Relaxed structures from a DFT study of F on O's site in amorphous In-Ga-Zn oxide (In:Ga:Zn = 2:1:2)

They can include metastable forms and reference structures, such as a clean host or a free molecule. Learned potentials proposed many of the starting structures, and made any amorphous part.

A periodic cell (FGa14In28O90Zn28, charge +1), relaxed in r2SCAN:
161
Lattice="12.6937 0 0 0 12.6937 0 0 0 12.6937" pbc="T T T"
Zn 12.174 4.354 0.094
O 9.999 0.334 0.181
In 10.417 9.128 0.163
Zn 6.793 9.925 0.246
O 8.775 10.529 0.39
O 3.893 6.434 0.501
Ga 5.678 6.598 0.51
O 6.978 8.026 0.483
O 0.39 12.562 0.609
O 2.777 1.826 1.199
In 2.723 4.796 1.169
Ga 4.623 2.072 1.336
In 1.092 10.646 1.318
O 5.868 11.276 1.337
O 2.628 9.102 1.444
In 11.547 1.169 1.457
O 4.654 3.895 1.545
Ga 9.084 11.962 1.544
In 8.095 2.774 1.749
In 12.169 7.239 1.699
O 11.824 5.074 1.831
O 10.056 7.827 1.815
O 12.019 9.651 1.763
O 7.927 0.713 2.045
O 1.54 6.528 2.06
In 8.203 7.07 2.087
O 6.299 6.181 2.206
In 4.02 10.82 2.199
O 10.104 2.643 2.376
O 5.156 0.998 2.712
F 4.853 8.93 2.741
O 10.592 12.198 2.699
Ga 2.681 7.809 2.798
O 2.199 11.51 2.906
Ga 6.505 12.284 2.864
O 2.167 3.905 3.025
Ga 10.632 4.291 3.029
In 1.959 1.805 3.087
O 8.1 11.266 3.143
O 12.659 1.595 3.157
O 7.176 3.63 3.29
O 9.26 5.538 3.286
In 5.312 4.65 3.423
Zn 11.353 10.469 3.431
In 0.807 5.28 3.713
O 3.83 6.639 3.766
O 12.209 7.052 3.806
O 7.691 8.195 3.788
In 9.264 0.531 4.031
O 5.143 11.467 4.045
Zn 10.263 7.191 4.067
In 5.755 7.617 4.119
O 1.948 8.617 4.357
O 11.836 4.153 4.521
O 10.384 9.097 4.548
In 8.523 9.917 4.647
Zn 1.883 10.745 4.688
In 4.73 0.821 4.804
O 7.258 0.852 4.779
O 4.952 3.028 4.828
O 2.662 1.136 4.929
Zn 11.971 2.135 4.869
Zn 6.942 2.772 4.988
Zn 12.614 8.58 5.037
O 12.604 10.625 4.992
O 10.065 2.064 5.133
Zn 8.19 5.423 5.106
O 6.276 5.796 5.079
O 9.601 11.871 5.648
O 1.272 5.678 5.751
O 9.892 6.136 5.773
In 2.934 7.334 5.779
O 4.908 8.318 5.966
O 7.178 10.459 6.104
In 5.04 10.514 6.238
O 3.005 10.864 6.225
O 0.001 0.948 6.263
O 7.944 3.787 6.314
In 11.865 5.404 6.357
Ga 1.745 1.46 6.509
Zn 4.215 3.738 6.458
In 11.552 11.719 6.546
O 11.965 7.589 6.6
In 7.611 12.545 6.595
O 5.383 12.657 6.629
Ga 9.521 2.86 6.65
O 3.766 5.637 6.813
Zn 5.771 6.691 6.918
O 2.248 3.193 7.05
O 7.797 7.691 7.138
In 9.951 7.704 7.165
O 10.862 3.836 7.427
Ga 2.082 5.025 7.47
O 2.048 8.204 7.509
O 8.573 1.641 7.745
O 5.165 2.607 7.686
Zn 2.135 10.237 7.804
O 9.911 9.639 7.88
O 2.347 0.748 8.131
Zn 4.393 0.813 8.08
In 7.786 9.634 8.057
O 0.261 10.813 8.056
Zn 0.325 7.654 8.187
In 6.952 3.406 8.292
O 6.358 5.47 8.32
O 0.524 5.657 8.324
O 5.859 10.547 8.496
O 8.153 11.81 8.478
O 11.042 12.429 8.545
Zn 7.883 6.575 8.84
Zn 0.62 12.562 8.793
Ga 9.511 0.615 9.029
O 9.905 6.446 8.998
Zn 2.285 2.637 9.185
Zn 11.26 10.186 9.174
O 2.903 4.675 9.322
O 4.596 7.378 9.255
Zn 2.797 7.961 9.289
In 10.428 4.278 9.415
O 3.109 9.958 9.5
O 8.375 4.124 9.647
O 5.439 0.58 9.725
O 12.007 8.296 9.699
Ga 6.757 12.004 9.713
O 0.491 3.203 9.753
In 4.833 5.426 9.808
O 7.263 8.373 9.752
In 5.281 9.229 10.006
O 10.453 2.12 10.073
O 5.717 3.543 10.347
In 1.107 5.205 10.417
O 0.479 0.443 10.643
O 8.405 0.388 10.576
Ga 10.884 7.043 10.609
Ga 12.206 2.053 10.731
O 3.108 1.922 10.822
Ga 4.933 1.978 10.84
O 11.56 5.281 10.921
O 1.929 7.242 10.882
O 10.857 10.579 11.142
Zn 0.558 8.598 11.214
O 6.44 11.012 11.246
Zn 7.322 4.225 11.312
Zn 2.998 10.513 11.322
Zn 7.665 7.495 11.386
Zn 9.283 11.651 11.493
O 6.358 5.933 11.571
O 9.504 7.718 11.577
Zn 9.302 1.821 11.718
Zn 12.333 11.67 11.661
O 4.452 9.186 11.909
O 1.093 10.295 11.877
In 2.057 0.787 12.235
O 1.372 4.561 12.368
O 11.999 7.701 12.375
Zn 3.062 7.955 12.408
Zn 5.308 12.199 12.352
O 5.495 1.451 12.528
O 11.922 2.465 12.501
O 8.399 3.281 12.524
O 3.375 11.871 12.655

A periodic cell (FGa14In28O90Zn28, charge +1), relaxed in HSE06:
161
Lattice="12.6937 0 0 0 12.6937 0 0 0 12.6937" pbc="T T T"
Zn 12.198 4.346 0.091
O 10 0.352 0.194
In 10.419 9.13 0.151
Zn 6.806 9.949 0.263
O 8.79 10.543 0.405
O 3.913 6.415 0.478
Ga 5.694 6.591 0.505
O 6.971 8.041 0.499
O 0.4 12.55 0.612
O 2.784 1.791 1.232
In 2.718 4.833 1.177
In 1.107 10.634 1.316
In 11.559 1.172 1.446
Ga 4.619 2.069 1.352
O 5.863 11.295 1.351
O 2.654 9.101 1.462
O 4.621 3.888 1.585
Ga 9.098 11.972 1.554
In 12.144 7.256 1.699
In 8.142 2.752 1.754
O 11.818 5.107 1.807
O 10.038 7.846 1.794
O 12.034 9.655 1.763
O 7.952 0.71 2.073
O 1.523 6.553 2.063
In 8.197 7.099 2.098
O 6.317 6.168 2.194
In 4.034 10.809 2.215
O 10.144 2.685 2.333
O 5.194 1.022 2.729
F 4.925 8.961 2.734
O 10.593 12.209 2.708
Ga 2.643 7.828 2.819
O 2.213 11.465 2.903
Ga 6.515 12.293 2.878
O 2.115 3.939 2.999
Ga 10.637 4.327 3.003
O 12.666 1.588 3.14
In 1.946 1.863 3.094
O 8.105 11.265 3.158
O 7.224 3.611 3.288
O 9.264 5.564 3.278
In 5.379 4.62 3.407
Zn 11.354 10.471 3.43
In 0.789 5.316 3.715
O 3.812 6.69 3.768
O 12.191 7.066 3.798
O 7.671 8.184 3.804
O 5.142 11.483 4.045
In 9.27 0.486 4.062
Zn 10.254 7.197 4.09
In 5.736 7.606 4.113
O 1.915 8.609 4.385
O 11.824 4.176 4.504
O 10.362 9.108 4.53
In 8.505 9.903 4.646
Zn 1.87 10.727 4.689
In 4.719 0.82 4.794
O 7.276 0.826 4.788
Zn 11.954 2.15 4.831
O 4.972 3.024 4.822
O 2.664 1.173 4.915
Zn 6.956 2.739 4.981
O 12.589 10.634 5.008
O 10.054 2.061 5.109
Zn 8.194 5.398 5.087
O 6.272 5.787 5.053
Zn 12.583 8.583 5.058
O 1.246 5.682 5.747
O 9.621 11.867 5.678
O 9.876 6.137 5.785
In 2.939 7.343 5.782
O 4.909 8.321 5.955
O 7.177 10.455 6.105
O 0.008 0.981 6.242
In 5.045 10.518 6.225
O 3.02 10.839 6.212
O 7.949 3.769 6.309
In 11.85 5.402 6.35
Zn 4.219 3.744 6.445
Ga 1.749 1.486 6.5
In 11.588 11.774 6.549
Ga 9.526 2.845 6.639
O 11.926 7.574 6.609
In 7.614 12.529 6.598
O 5.385 12.66 6.61
O 3.75 5.644 6.8
Zn 5.795 6.691 6.896
O 2.256 3.208 7.031
O 7.767 7.692 7.146
In 9.921 7.671 7.2
O 10.844 3.846 7.423
Ga 2.072 5.03 7.458
O 2.038 8.176 7.515
O 8.593 1.62 7.725
O 5.183 2.626 7.683
Zn 2.142 10.2 7.783
O 9.862 9.582 7.926
O 0.283 10.841 8.047
O 2.376 0.776 8.111
Zn 4.43 0.826 8.073
In 7.764 9.63 8.063
Zn 0.306 7.631 8.182
In 6.958 3.417 8.278
O 6.353 5.464 8.322
O 0.522 5.645 8.321
O 5.849 10.537 8.5
O 8.122 11.807 8.476
O 11.008 12.375 8.543
Zn 0.745 12.528 8.823
Zn 7.84 6.609 8.855
Ga 9.507 0.597 9.016
O 9.859 6.422 9.014
Zn 2.296 2.653 9.196
Zn 11.23 10.212 9.158
O 2.898 4.683 9.314
O 4.594 7.363 9.293
Zn 2.801 7.955 9.297
In 10.407 4.267 9.411
O 3.107 9.952 9.488
O 5.452 0.595 9.731
O 8.369 4.047 9.652
O 11.986 8.29 9.69
Ga 6.749 12 9.724
O 0.506 3.202 9.761
In 4.825 5.413 9.795
O 7.244 8.381 9.765
In 5.267 9.224 10.003
O 10.473 2.11 10.066
O 5.685 3.555 10.363
In 1.105 5.202 10.411
O 0.497 0.436 10.642
O 8.424 0.371 10.566
Ga 10.87 7.038 10.6
Ga 12.22 2.044 10.722
O 3.102 1.908 10.833
Ga 4.923 1.981 10.851
O 11.55 5.277 10.894
O 1.912 7.238 10.878
Zn 0.533 8.582 11.208
O 10.872 10.58 11.156
Zn 7.309 4.211 11.312
Zn 2.991 10.501 11.317
O 6.433 11.021 11.256
Zn 7.666 7.519 11.407
Zn 9.308 11.659 11.511
O 6.391 5.935 11.581
O 9.506 7.738 11.562
Zn 9.293 1.818 11.692
Zn 12.363 11.656 11.664
O 4.434 9.185 11.887
O 1.1 10.267 11.891
In 2.06 0.788 12.256
O 1.39 4.586 12.365
O 11.982 7.699 12.382
Zn 3.07 7.938 12.409
Zn 5.295 12.203 12.361
O 5.474 1.458 12.537
O 11.976 2.452 12.496
O 8.367 3.246 12.528
O 3.366 11.876 12.633

A periodic cell (FGa14In28O90Zn28, charge -1), relaxed in r2SCAN:
161
Lattice="12.6937 0 0 0 12.6937 0 0 0 12.6937" pbc="T T T"
Zn 12.125 4.42 0.103
O 10.001 0.376 0.177
In 10.516 9.189 0.32
Zn 6.871 9.981 0.322
O 3.874 6.319 0.447
O 8.822 10.57 0.432
Ga 5.645 6.615 0.481
O 6.939 8.069 0.465
O 0.429 12.685 0.523
O 2.789 1.641 1.203
In 2.702 4.639 1.211
O 1.947 8.581 1.296
In 1.322 10.671 1.282
O 5.888 11.309 1.346
In 11.543 1.275 1.431
Ga 4.592 2.022 1.359
O 4.654 3.843 1.568
Ga 9.12 12.031 1.554
O 12.056 9.891 1.732
In 8.065 2.832 1.751
O 11.809 5.13 1.837
In 12.425 7.306 1.751
O 10.087 7.919 1.982
O 7.936 0.771 2.062
In 8.201 7.145 2.061
O 1.615 6.234 2.234
O 6.306 6.184 2.158
In 3.98 10.954 2.339
O 10.063 2.721 2.369
F 4.47 8.766 2.58
O 5.179 0.992 2.747
O 10.6 12.375 2.71
Ga 2.666 7.704 2.786
Ga 6.525 12.309 2.845
In 1.832 1.41 3.043
O 2.129 3.603 3.014
Ga 10.632 4.345 3.029
O 8.141 11.338 3.141
O 12.541 1.733 3.194
O 1.227 11.793 3.182
O 7.178 3.676 3.318
O 9.233 5.585 3.261
Zn 11.977 11.114 3.309
In 5.301 4.685 3.418
O 7.471 8.425 3.553
In 0.858 5.034 3.772
O 3.846 6.542 3.799
O 12.24 7.056 3.812
Zn 10.299 7.191 4.014
In 9.235 0.568 4.065
In 5.673 7.657 4.055
O 5.204 11.464 4.091
O 1.967 8.614 4.318
O 11.791 4.147 4.559
In 8.452 9.936 4.609
In 4.785 0.878 4.832
O 7.229 0.901 4.818
O 4.968 3.083 4.839
Zn 1.766 10.79 4.757
O 2.719 1.072 4.927
Zn 11.995 2.095 5.007
Zn 6.939 2.823 5.019
O 6.32 5.882 5.048
Zn 12.593 8.527 5.033
Zn 8.205 5.413 5.067
O 10.071 8.824 5.078
O 12.422 10.488 5.135
O 10.078 2.024 5.211
O 9.439 11.816 5.631
O 1.279 5.651 5.756
O 9.899 6.033 5.788
In 2.902 7.353 5.773
O 4.876 8.342 5.931
O 7.116 10.436 6.136
O 2.929 10.819 6.238
O 7.953 3.822 6.326
In 4.979 10.514 6.288
In 11.859 5.394 6.383
O 0.119 1.098 6.471
Ga 1.881 1.521 6.506
Zn 4.257 3.806 6.473
O 11.97 7.555 6.642
In 7.538 12.536 6.611
Ga 9.506 2.871 6.685
In 11.128 11.144 6.708
O 5.347 12.647 6.658
O 3.787 5.699 6.822
Zn 5.79 6.716 6.885
O 2.342 3.258 7.032
In 9.907 7.761 6.985
O 7.779 7.72 7.165
O 10.863 3.814 7.465
Ga 2.099 5.063 7.481
O 1.989 8.182 7.495
O 5.219 2.618 7.636
O 8.482 1.683 7.769
Zn 1.994 10.256 7.825
O 9.985 9.69 7.933
O 2.432 0.82 8.146
Zn 4.41 0.858 8.117
In 7.768 9.649 8.074
O 0.137 10.809 8.137
Zn 0.295 7.607 8.24
In 6.963 3.427 8.312
O 6.362 5.494 8.303
O 0.506 5.621 8.326
Zn 0.246 0.12 8.436
O 10.92 12.532 8.375
O 5.838 10.555 8.548
O 8.126 11.812 8.488
Zn 7.909 6.579 8.84
Ga 9.448 0.665 9.029
O 9.906 6.517 9.025
Zn 2.291 2.649 9.152
Zn 2.806 7.942 9.248
O 2.912 4.726 9.308
O 4.618 7.394 9.262
In 10.424 4.346 9.416
O 3.11 9.906 9.387
Zn 11.347 10.07 9.351
O 5.497 0.644 9.735
O 8.377 4.205 9.651
Ga 6.74 11.995 9.749
O 0.496 3.226 9.752
In 4.846 5.445 9.806
O 12.04 8.252 9.789
O 7.282 8.401 9.767
O 10.406 2.157 10.038
In 5.271 9.228 10.068
O 5.745 3.564 10.34
In 1.117 5.189 10.433
O 0.395 0.482 10.464
O 8.401 0.386 10.598
Ga 12.163 2.08 10.694
Ga 10.852 7.066 10.669
O 3.14 2.159 10.845
O 1.892 7.2 10.814
Ga 4.957 2.003 10.885
O 11.543 5.31 10.945
Zn 2.943 10.524 11.164
O 10.888 10.605 11.193
Zn 7.327 4.272 11.317
Zn 0.592 8.574 11.32
O 6.446 10.972 11.268
Zn 7.703 7.552 11.403
Zn 9.318 11.668 11.508
O 6.38 5.979 11.552
Zn 12.395 11.726 11.627
Zn 9.321 1.862 11.727
O 9.533 7.782 11.698
O 1.094 10.329 11.836
O 4.293 9.15 11.901
In 2.031 0.889 12.074
O 3.416 12.078 12.094
O 11.787 2.545 12.441
O 1.341 4.529 12.39
Zn 2.972 7.852 12.416
Zn 5.292 12.194 12.358
O 8.386 3.311 12.521
O 12.016 7.695 12.466
O 5.541 1.475 12.562

A periodic cell (FGa14In28O90Zn28, charge -1), relaxed in HSE06:
161
Lattice="12.6937 0 0 0 12.6937 0 0 0 12.6937" pbc="T T T"
Zn 12.133 4.42 0.085
O 10.003 0.393 0.194
In 10.523 9.181 0.333
Zn 6.891 10.003 0.328
O 8.843 10.582 0.447
O 0.444 -0.001 0.514
O 3.888 6.321 0.459
Ga 5.657 6.611 0.474
O 6.933 8.083 0.476
O 2.817 1.561 1.239
In 2.696 4.661 1.215
O 1.927 8.556 1.318
In 1.316 10.651 1.293
In 11.548 1.282 1.429
Ga 4.595 2.023 1.375
O 5.894 11.327 1.351
O 4.62 3.84 1.594
Ga 9.132 12.04 1.568
In 12.453 7.287 1.748
O 12.047 9.915 1.72
In 8.112 2.821 1.765
O 11.811 5.159 1.807
O 10.051 7.943 1.985
O 7.967 0.774 2.099
O 6.318 6.177 2.146
In 8.183 7.165 2.072
O 10.106 2.767 2.333
O 1.624 6.222 2.269
In 3.981 10.964 2.309
F 4.45 8.775 2.602
O 10.594 12.384 2.727
O 5.226 1.023 2.762
Ga 2.663 7.702 2.81
Ga 6.53 12.316 2.853
In 1.825 1.395 3.046
O 2.08 3.583 2.971
Ga 10.651 4.384 3.007
O 12.543 1.689 3.197
O 9.241 5.604 3.247
O 8.133 11.333 3.152
O 1.228 11.77 3.189
O 7.204 3.672 3.311
Zn 11.977 11.118 3.308
In 5.339 4.678 3.404
O 7.435 8.426 3.559
In 0.881 5.02 3.792
O 3.85 6.544 3.807
O 12.231 7.073 3.793
Zn 10.298 7.225 3.997
In 9.232 0.526 4.096
In 5.654 7.65 4.057
O 5.181 11.479 4.076
O 1.965 8.597 4.345
O 11.799 4.16 4.543
In 8.407 9.929 4.615
In 4.779 0.883 4.82
O 7.239 0.889 4.834
O 4.976 3.089 4.822
Zn 1.746 10.783 4.774
O 2.723 1.085 4.922
Zn 11.994 2.085 5
Zn 6.941 2.81 5.01
Zn 8.22 5.388 5.034
O 6.329 5.881 5.03
Zn 12.615 8.507 5.043
O 10.019 8.83 5.092
O 12.395 10.472 5.141
O 10.08 2.002 5.202
O 9.415 11.788 5.647
O 1.262 5.663 5.755
O 9.898 6.039 5.78
In 2.913 7.363 5.794
O 4.874 8.348 5.924
O 7.086 10.437 6.141
O 2.924 10.802 6.246
O 7.966 3.812 6.31
In 4.963 10.523 6.266
In 11.845 5.398 6.369
O 0.146 1.13 6.492
Ga 1.905 1.542 6.513
Zn 4.26 3.812 6.456
O 11.943 7.549 6.644
In 7.522 12.527 6.616
O 5.342 12.649 6.636
Ga 9.511 2.858 6.672
In 11.092 11.089 6.707
O 3.78 5.711 6.823
Zn 5.812 6.706 6.859
O 2.354 3.286 6.981
In 9.882 7.755 6.969
O 7.764 7.743 7.168
O 10.847 3.829 7.456
Ga 2.095 5.062 7.475
O 1.981 8.164 7.509
O 5.259 2.641 7.613
O 8.49 1.68 7.756
Zn 1.984 10.242 7.839
O 9.961 9.668 7.941
O 2.491 0.877 8.143
Zn 4.457 0.885 8.112
In 7.749 9.658 8.079
O 0.116 10.805 8.128
Zn 0.28 7.584 8.236
In 6.983 3.44 8.298
O 6.372 5.497 8.303
O 0.507 5.61 8.322
O 10.887 12.516 8.332
Zn 0.183 0.128 8.405
O 8.103 11.814 8.481
O 5.835 10.556 8.568
Zn 7.883 6.623 8.844
Ga 9.444 0.665 9.016
O 9.871 6.501 9.028
Zn 2.293 2.644 9.176
O 2.91 4.722 9.299
O 4.619 7.378 9.315
Zn 2.813 7.936 9.26
In 10.406 4.34 9.406
O 3.113 9.893 9.385
Zn 11.337 10.053 9.354
O 5.528 0.675 9.74
O 8.376 4.143 9.661
O 0.506 3.232 9.767
In 4.845 5.427 9.782
O 12.026 8.236 9.79
O 7.277 8.415 9.777
Ga 6.735 11.994 9.755
O 10.423 2.154 10.032
In 5.265 9.226 10.072
O 5.721 3.576 10.345
O 0.39 0.483 10.439
In 1.122 5.188 10.425
O 8.431 0.367 10.588
Ga 10.829 7.056 10.65
Ga 12.174 2.079 10.695
O 1.879 7.199 10.818
Ga 4.948 2.01 10.899
O 3.135 2.177 10.887
O 11.528 5.309 10.92
Zn 2.941 10.511 11.168
O 10.911 10.606 11.196
Zn 7.317 4.258 11.319
Zn 0.569 8.559 11.329
O 6.456 10.982 11.276
Zn 7.708 7.574 11.422
Zn 9.351 11.671 11.528
O 6.411 5.982 11.564
Zn 12.431 11.721 11.617
Zn 9.311 1.857 11.708
O 9.543 7.8 11.689
O 4.286 9.147 11.892
O 1.107 10.309 11.855
O 3.446 12.108 11.993
In 2.049 0.878 12.091
O 11.827 2.539 12.443
O 1.351 4.573 12.389
Zn 2.975 7.843 12.425
Zn 5.3 12.206 12.359
O 8.354 3.275 12.529
O 12.009 7.695 12.495
O 5.534 1.49 12.572
